Relaxed point defects in Mg2Cd3TeS4 (I-4m2)

Each is one defect in a periodic cell, named by the atoms that it adds and removes. Nearby atoms may have rearranged, and its site needn't be the most stable one. Unless it was free, the lattice is the bulk crystal's, which may come from another functional.

Bi in place of one S atom (BiCd27Mg18S35Te9, charge +1), loosely relaxed in r2SCAN+rVV10:
90
Lattice="12.6327 0 0 0 12.6327 0 6.3163 6.3163 14.4531" pbc="T T T"
Cd 0.021 8.415 0.007
Cd 4.211 4.341 0.078
Cd 4.223 8.447 0.061
S 8.491 10.613 1.304
S 12.636 2.116 1.422
S 4.182 2.181 1.423
S 8.423 2.161 1.386
S 8.509 6.336 1.424
S 12.765 6.285 1.397
S 12.669 10.537 1.413
S 4.222 10.594 1.435
S 4.369 6.414 1.606
Mg 6.395 10.972 2.483
Mg 6.308 2.257 2.628
Mg 10.659 6.239 2.605
Mg 10.549 10.542 2.635
Mg 2.094 2.144 2.705
Mg 10.523 2.129 2.655
Mg 2.182 6.347 2.749
Mg 2.12 10.569 2.715
Mg 6.523 6.231 2.809
S 10.747 8.369 3.812
S 10.528 12.642 3.901
S 2.133 4.239 3.992
S 10.548 4.202 3.98
S 2.113 8.465 3.991
S 2.078 12.67 3.974
S 6.263 12.877 3.951
S 6.37 4.205 4.081
Bi 6.4 8.879 4.429
Cd 8.909 7.754 5.325
Cd 8.406 12.526 5.271
Cd 12.659 4.266 5.432
Cd 4.182 12.665 5.419
Cd 12.596 12.728 5.391
Cd 8.493 3.95 5.483
Cd 4.217 4.242 5.461
Cd 12.695 8.464 5.455
Cd 3.945 8.442 5.748
Te 8.042 10.148 6.689
Te 12.379 10.598 7.203
Te 12.659 14.789 7.235
Te 12.638 6.369 7.259
Te 8.453 14.449 7.254
Te 4.219 14.761 7.253
Te 8.448 6.027 7.359
Te 4.151 6.256 7.385
Te 3.922 10.676 7.37
Cd 6.212 10.534 8.906
Cd 6.33 14.743 9.033
Cd 10.559 14.712 9.037
Cd 10.581 6.219 9.11
Cd 6.296 6.338 9.105
Cd 10.393 10.446 9.055
Cd 14.441 10.588 9.135
Cd 14.751 14.759 9.066
Cd 14.672 6.301 9.169
S 6.33 8.492 10.444
S 6.329 12.592 10.423
S 10.459 12.57 10.442
S 10.462 8.384 10.474
S 14.66 8.463 10.527
S 14.67 12.684 10.55
S 6.348 16.822 10.5
S 10.549 16.765 10.543
S 14.724 16.821 10.573
Mg 16.837 8.48 11.692
Mg 16.849 12.635 11.706
Mg 8.385 8.44 11.781
Mg 12.564 8.448 11.792
Mg 8.386 12.629 11.757
Mg 12.554 12.647 11.769
Mg 8.434 16.813 11.786
Mg 12.628 16.827 11.827
Mg 16.872 16.834 11.762
S 16.893 6.364 12.929
S 8.401 6.319 12.992
S 12.598 6.338 13.029
S 8.469 10.545 13.033
S 12.59 10.559 13.038
S 16.864 10.552 12.989
S 8.458 14.71 13.048
S 16.882 14.72 13.006
S 12.612 14.72 13.062
Cd 14.793 6.419 14.332
Cd 18.942 6.328 14.445
Cd 10.474 6.39 14.44
Cd 6.341 10.512 14.415
Cd 14.747 10.573 14.387
Cd 14.76 14.749 14.415

Bi in place of one S atom (BiCd27Mg18S35Te9, charge +3), loosely relaxed in r2SCAN+rVV10:
90
Lattice="12.6327 0 0 0 12.6327 0 6.3163 6.3163 14.4531" pbc="T T T"
Cd 0.034 4.207 0.03
Cd 4.306 8.469 0.109
S 8.555 6.279 1.304
S 8.444 10.529 1.315
S 8.498 2.064 1.406
S 12.675 2.085 1.406
S 12.728 6.324 1.428
S 12.622 10.522 1.414
S 4.29 2.075 1.471
S 4.19 10.576 1.554
S 4.456 6.865 2.204
Mg 6.39 11.046 2.371
Mg 10.605 6.274 2.642
Mg 10.507 10.542 2.639
Mg 2.124 2.111 2.659
Mg 6.433 2.086 2.7
Mg 10.592 2.08 2.691
Mg 6.642 6.012 2.676
Mg 2.008 10.561 2.784
Mg 2.067 6.422 2.873
S 10.135 8.397 3.813
S 2.172 4.217 3.907
S 10.631 4.197 3.944
S 10.568 12.603 3.95
S 2.117 12.681 3.977
S 6.494 4.088 4.053
S 14.249 8.508 4.102
S 6.368 12.69 4.068
Bi 5.033 8.428 4.566
Cd 7.948 8.276 5.194
Cd 4.278 4.17 5.297
Cd 12.739 4.169 5.375
Cd 11.98 8.494 5.403
Cd 4.183 12.711 5.434
Cd 12.653 12.661 5.403
Cd 8.625 4.1 5.496
Cd 8.53 12.556 5.461
Cd 14.844 8.485 6.602
Te 4.42 6.544 6.785
Te 8.454 10.345 7.113
Te 4.301 10.47 7.109
Te 8.562 6.311 7.154
Te 12.71 6.344 7.196
Te 4.274 14.826 7.225
Te 12.652 14.752 7.222
Te 12.654 10.535 7.261
Te 8.487 14.643 7.26
Cd 6.46 6.293 8.93
Cd 10.473 10.47 9.041
Cd 6.433 10.554 9.002
Cd 6.38 14.732 9.029
Cd 14.776 14.728 8.972
Cd 10.568 6.295 9.086
Cd 14.702 6.284 9.141
Cd 14.844 10.623 9.072
Cd 10.567 14.708 9.063
S 6.354 8.395 10.367
S 14.835 8.44 10.422
S 6.381 16.865 10.418
S 10.575 8.401 10.513
S 6.387 12.624 10.458
S 10.566 12.578 10.461
S 14.797 12.676 10.489
S 10.583 16.819 10.486
S 14.802 16.82 10.464
Mg 8.409 8.38 11.697
Mg 12.718 8.397 11.712
Mg 16.952 8.417 11.714
Mg 8.487 12.647 11.747
Mg 12.657 12.628 11.72
Mg 16.928 12.633 11.733
Mg 16.936 16.838 11.714
Mg 8.473 16.803 11.752
Mg 12.672 16.821 11.761
S 16.922 6.315 12.94
S 8.447 6.295 12.991
S 12.66 6.308 13.012
S 8.434 10.508 12.983
S 12.73 10.515 12.987
S 16.939 10.516 12.961
S 12.642 14.708 13.029
S 16.934 14.74 12.97
S 8.544 14.71 13.084
Cd 10.576 10.106 14.139
Cd 14.838 6.347 14.339
Cd 14.809 14.721 14.345
Cd 10.517 6.303 14.421
Cd 14.865 10.442 14.398
Cd 6.38 14.737 14.441
Cd 6.349 18.931 14.438

Bi in place of one S atom (BiCd27Mg18S35Te9, charge +2, atomic moments summing to 0.7 μB), loosely relaxed in r2SCAN+rVV10:
90
Lattice="12.6327 0 0 0 12.6327 0 6.3163 6.3163 14.4531" pbc="T T T"
Cd 4.216 4.306 0.048
Cd 4.213 8.447 0.014
S 8.429 2.132 1.401
S 12.628 2.115 1.41
S 4.186 2.161 1.414
S 8.527 6.314 1.396
S 12.754 6.29 1.38
S 8.395 10.539 1.438
S 12.605 10.546 1.399
S 4.144 10.576 1.412
S 4.354 6.407 1.566
Mg 6.251 10.925 2.505
Mg 6.308 2.2 2.618
Mg 10.659 6.203 2.598
Mg 2.086 2.142 2.674
Mg 10.53 2.109 2.659
Mg 6.513 6.119 2.678
Mg 2.171 6.343 2.713
Mg 10.52 10.53 2.662
Mg 2.048 10.611 2.68
S 10.695 8.337 3.809
S 2.031 8.493 3.932
S 10.516 12.625 3.915
S 2.122 4.242 3.954
S 10.552 4.18 3.983
S 2.056 12.687 3.976
S 6.235 12.821 3.966
S 6.389 4.168 4.052
Bi 6.321 8.722 4.619
Cd 8.393 12.483 5.266
Cd 12.666 4.213 5.414
Cd 4.213 4.332 5.373
Cd 8.991 7.697 5.443
Cd 12.628 8.407 5.448
Cd 12.58 12.714 5.403
Cd 4.143 12.857 5.413
Cd 8.497 3.887 5.47
Cd 3.612 8.782 5.814
Te 8.005 10.08 6.679
Te 12.739 6.316 7.244
Te 4.326 6.476 7.167
Te 12.346 10.562 7.194
Te 12.665 14.764 7.243
Te 8.46 14.385 7.259
Te 4.221 14.945 7.253
Te 8.541 5.921 7.406
Te 3.934 10.918 7.443
Cd 6.225 10.52 8.959
Cd 6.339 14.74 9.028
Cd 10.566 14.734 9.038
Cd 10.698 6.218 9.121
Cd 6.353 6.331 9.088
Cd 14.85 6.339 9.06
Cd 14.406 10.598 9.147
Cd 14.757 14.765 9.069
Cd 10.56 10.486 9.245
S 6.325 8.465 10.448
S 6.328 12.603 10.431
S 10.504 8.353 10.514
S 14.694 8.453 10.484
S 10.487 12.633 10.509
S 6.343 16.834 10.48
S 14.767 16.881 10.499
S 14.672 12.699 10.552
S 10.575 16.771 10.555
Mg 16.833 8.457 11.714
Mg 16.846 12.638 11.716
Mg 8.395 8.429 11.779
Mg 12.623 8.411 11.81
Mg 8.379 12.64 11.772
Mg 12.59 12.674 11.818
Mg 8.438 16.827 11.768
Mg 12.68 16.846 11.796
Mg 16.874 16.842 11.753
S 8.392 6.316 12.991
S 16.849 6.344 12.963
S 8.469 10.539 13.015
S 12.612 10.545 13.027
S 16.873 10.544 12.979
S 8.436 14.729 13.034
S 16.87 14.735 12.998
S 12.627 6.315 13.056
S 12.638 14.76 13.069
Cd 14.779 6.343 14.422
Cd 18.926 6.334 14.429
Cd 10.477 6.381 14.417
Cd 6.346 10.509 14.406
Cd 14.766 10.527 14.38
Cd 14.773 14.75 14.427
Cd 6.324 14.74 14.45

Bi in place of one S atom (BiCd27Mg18S35Te9, charge -1), loosely relaxed in r2SCAN+rVV10:
90
Lattice="12.6327 0 0 0 12.6327 0 6.3163 6.3163 14.4531" pbc="T T T"
Cd 12.638 8.423 0.031
Cd 4.227 8.426 0.095
Cd 8.418 8.424 0.086
S 4.138 10.637 1.35
S 8.493 10.631 1.349
S 4.192 2.109 1.407
S 8.438 2.109 1.405
S 12.631 2.108 1.442
S 4.137 6.215 1.352
S 8.487 6.219 1.356
S 12.63 6.291 1.429
S 12.633 10.554 1.43
Mg 6.31 6.044 2.52
Mg 6.315 10.808 2.511
Mg 2.107 2.106 2.713
Mg 6.316 2.109 2.655
Mg 10.521 2.105 2.712
Mg 2.097 6.31 2.709
Mg 10.529 6.31 2.709
Mg 2.101 10.534 2.71
Mg 10.532 10.532 2.708
Bi 6.315 8.428 3.805
S 6.315 4.114 3.996
S 2.103 4.207 3.987
S 10.526 4.206 3.985
S 2.034 8.422 3.951
S 10.597 8.421 3.951
S 2.105 12.638 3.986
S 10.529 12.637 3.985
S 6.318 12.735 3.993
Cd 12.631 4.224 5.439
Cd 4.214 4.256 5.444
Cd 8.417 4.253 5.443
Cd 4.149 8.423 5.444
Cd 8.48 8.423 5.437
Cd 12.633 8.422 5.446
Cd 4.218 12.589 5.441
Cd 8.42 12.589 5.443
Cd 12.633 12.622 5.44
Te 4.204 14.738 7.224
Te 8.433 14.738 7.226
Te 12.632 14.739 7.245
Te 4.154 6.312 7.296
Te 8.478 6.311 7.292
Te 12.632 6.317 7.264
Te 4.162 10.532 7.294
Te 8.473 10.529 7.294
Te 12.632 10.527 7.263
Cd 6.317 6.284 9.009
Cd 6.316 10.56 9.01
Cd 6.318 14.737 9.013
Cd 10.521 14.735 9.049
Cd 14.748 14.735 9.046
Cd 10.546 6.268 9.097
Cd 14.72 6.267 9.101
Cd 10.544 10.568 9.097
Cd 14.724 10.568 9.097
S 6.317 8.422 10.413
S 10.539 8.419 10.492
S 14.725 8.419 10.492
S 6.319 12.656 10.488
S 10.542 12.665 10.547
S 14.726 12.666 10.545
S 6.319 16.819 10.487
S 10.541 16.805 10.547
S 14.727 16.803 10.548
Mg 8.396 8.423 11.674
Mg 12.632 8.42 11.746
Mg 16.869 8.424 11.672
Mg 8.412 12.662 11.766
Mg 12.634 12.654 11.816
Mg 16.857 12.661 11.762
Mg 8.41 16.816 11.767
Mg 12.633 16.817 11.816
Mg 16.859 16.816 11.764
S 8.369 6.337 12.94
S 16.895 6.337 12.939
S 8.371 10.509 12.939
S 16.892 10.51 12.94
S 12.632 6.327 13.009
S 12.632 10.512 13.01
S 8.433 14.739 13.062
S 12.636 14.735 13.095
S 16.842 14.738 13.059
Cd 6.316 6.328 14.447
Cd 10.462 6.38 14.352
Cd 14.802 6.376 14.352
Cd 6.316 10.519 14.444
Cd 10.463 10.474 14.354
Cd 14.801 10.478 14.357

Bi in place of one S atom (BiCd54Mg36S71Te18, atomic moments summing to 0.7 μB), relaxed in r2SCAN+rVV10:
180
Lattice="12.6327 12.6327 0 10.5272 2.1054 14.4531 16.8436 -8.4218 0" pbc="T T T"
Cd 12.635 4.227 0.001
Cd 25.269 4.232 0.009
Cd 16.874 4.225 0.06
Cd 21.028 4.229 0.052
S 16.855 -6.324 1.423
S 8.428 -2.075 1.436
S 12.631 -2.094 1.44
S 16.83 -2.131 1.419
S 21.05 -2.115 1.399
S 4.214 2.111 1.413
S 8.411 2.124 1.406
S 12.608 2.107 1.416
S 16.811 2.06 1.411
S 21.085 2.062 1.401
S 25.298 2.115 1.425
S 8.403 6.345 1.413
S 12.605 6.349 1.41
S 25.291 6.349 1.426
S 12.655 10.525 1.431
S 16.855 10.552 1.436
S 16.843 6.362 1.46
S 21.057 6.364 1.461
Mg 18.949 1.75 2.583
Mg 18.959 -6.353 2.683
Mg 18.946 -2.229 2.655
Mg 10.529 -2.086 2.703
Mg 14.738 -2.106 2.698
Mg 23.142 -2.073 2.677
Mg 10.506 2.115 2.678
Mg 14.709 2.102 2.687
Mg 23.186 2.114 2.678
Mg 27.398 2.113 2.698
Mg 6.313 2.158 2.678
Mg 27.392 6.329 2.695
Mg 10.504 6.35 2.679
Mg 14.702 6.354 2.681
Mg 23.192 6.354 2.691
Mg 18.949 6.622 2.713
Mg 14.754 10.523 2.705
Mg 18.957 10.649 2.695
S 10.425 4.233 3.927
S 14.513 4.231 3.899
S 23.382 4.233 3.912
S 18.926 -4.275 3.977
S 14.728 -4.206 3.972
S 23.107 -4.169 3.951
S 18.949 -0.201 3.995
S 10.536 0.022 3.962
S 14.742 0.004 3.956
S 23.155 0.024 3.956
S 27.367 0.015 3.974
S 6.341 0.088 3.984
S 27.471 4.223 3.957
S 31.627 4.2 3.974
S 14.735 8.43 3.987
S 23.155 8.444 3.977
S 18.944 8.62 4.049
Bi 18.954 4.114 4.078
Cd 16.823 -4.195 5.427
Cd 21.02 -4.165 5.428
Cd 8.447 0.038 5.429
Cd 12.642 0.014 5.41
Cd 16.842 0.034 5.418
Cd 25.252 0.022 5.412
Cd 21.056 0.063 5.413
Cd 8.34 4.247 5.413
Cd 12.454 4.233 5.428
Cd 29.552 4.226 5.448
Cd 16.485 4.33 5.433
Cd 21.41 4.325 5.446
Cd 12.623 8.436 5.435
Cd 25.26 8.42 5.43
Cd 16.878 12.685 5.436
Cd 25.433 4.212 5.452
Cd 16.818 8.465 5.471
Cd 21.07 8.471 5.456
Te 21.065 -6.266 7.243
Te 12.627 -2.095 7.22
Te 16.829 -2.082 7.221
Te 21.036 -2.055 7.221
Te 25.246 -2.083 7.228
Te 8.445 2.149 7.227
Te 12.654 2.119 7.217
Te 25.266 2.111 7.247
Te 29.478 2.119 7.248
Te 16.841 2.165 7.194
Te 21.085 2.17 7.215
Te 12.622 6.324 7.24
Te 25.275 6.322 7.245
Te 29.487 6.338 7.244
Te 16.801 6.367 7.289
Te 21.112 6.379 7.281
Te 16.846 10.589 7.256
Te 21.064 10.582 7.256
Cd 23.183 -6.314 9.033
Cd 14.73 -2.108 9.033
Cd 18.934 -2.105 9.027
Cd 23.134 -2.121 9.028
Cd 27.355 -2.088 9.036
Cd 10.557 2.122 9.028
Cd 14.769 2.101 9.037
Cd 18.956 2.12 8.996
Cd 18.962 6.278 9.021
Cd 27.381 6.329 9.049
Cd 23.154 2.107 9.064
Cd 27.37 2.118 9.055
Cd 31.582 2.137 9.064
Cd 31.592 6.335 9.053
Cd 14.706 6.35 9.096
Cd 23.193 6.359 9.099
Cd 18.952 10.531 9.059
Cd 23.173 10.553 9.054
S 23.151 -4.211 10.491
S 14.738 0.001 10.481
S 18.941 0.02 10.453
S 23.149 -0.012 10.481
S 27.366 0.01 10.493
S 10.526 4.224 10.479
S 14.737 4.209 10.488
S 18.959 4.199 10.484
S 23.176 4.227 10.503
S 27.374 4.228 10.501
S 31.575 4.242 10.513
S 18.968 8.405 10.467
S 27.386 8.436 10.498
S 31.585 8.444 10.499
S 14.729 8.46 10.521
S 23.198 8.463 10.526
S 18.941 12.65 10.494
S 23.165 12.66 10.49
Mg 25.263 -4.208 11.742
Mg 12.637 0.02 11.747
Mg 16.848 0.008 11.739
Mg 21.04 0.01 11.731
Mg 25.253 -0.005 11.738
Mg 12.628 4.219 11.745
Mg 16.848 4.21 11.741
Mg 16.868 8.422 11.731
Mg 21.064 8.432 11.743
Mg 21.052 12.656 11.741
Mg 21.055 -4.203 11.769
Mg 29.462 0.019 11.767
Mg 21.065 4.22 11.752
Mg 25.276 4.234 11.777
Mg 29.47 4.234 11.776
Mg 33.685 4.249 11.768
Mg 25.299 8.435 11.788
Mg 29.485 8.442 11.767
S 21.06 -2.085 13.009
S 25.265 -2.104 12.999
S 29.478 -2.099 13.003
S 12.627 2.117 13.007
S 16.839 2.107 12.999
S 21.046 2.109 12.998
S 25.235 2.102 12.991
S 29.461 2.122 13.026
S 33.714 2.113 12.974
S 16.858 6.318 12.989
S 21.065 6.329 13.004
S 29.476 6.342 13.041
S 37.893 6.328 13.013
S 21.057 10.545 12.984
S 29.488 10.548 13.023
S 25.279 10.554 13.016
S 25.294 6.334 13.056
S 33.668 6.339 13.056
Cd 18.969 -2.074 14.45
Cd 23.17 -2.079 14.44
Cd 27.368 -2.127 14.428
Cd 14.733 2.114 14.432
Cd 18.944 2.121 14.429
Cd 23.144 2.105 14.443
Cd 27.325 2.068 14.422
Cd 31.612 2.078 14.392
Cd 14.753 6.308 14.415
Cd 18.958 6.341 14.434
Cd 23.155 10.549 14.419
Cd 18.96 10.552 14.428
Cd 27.376 10.558 14.449
Cd 23.155 14.73 14.445
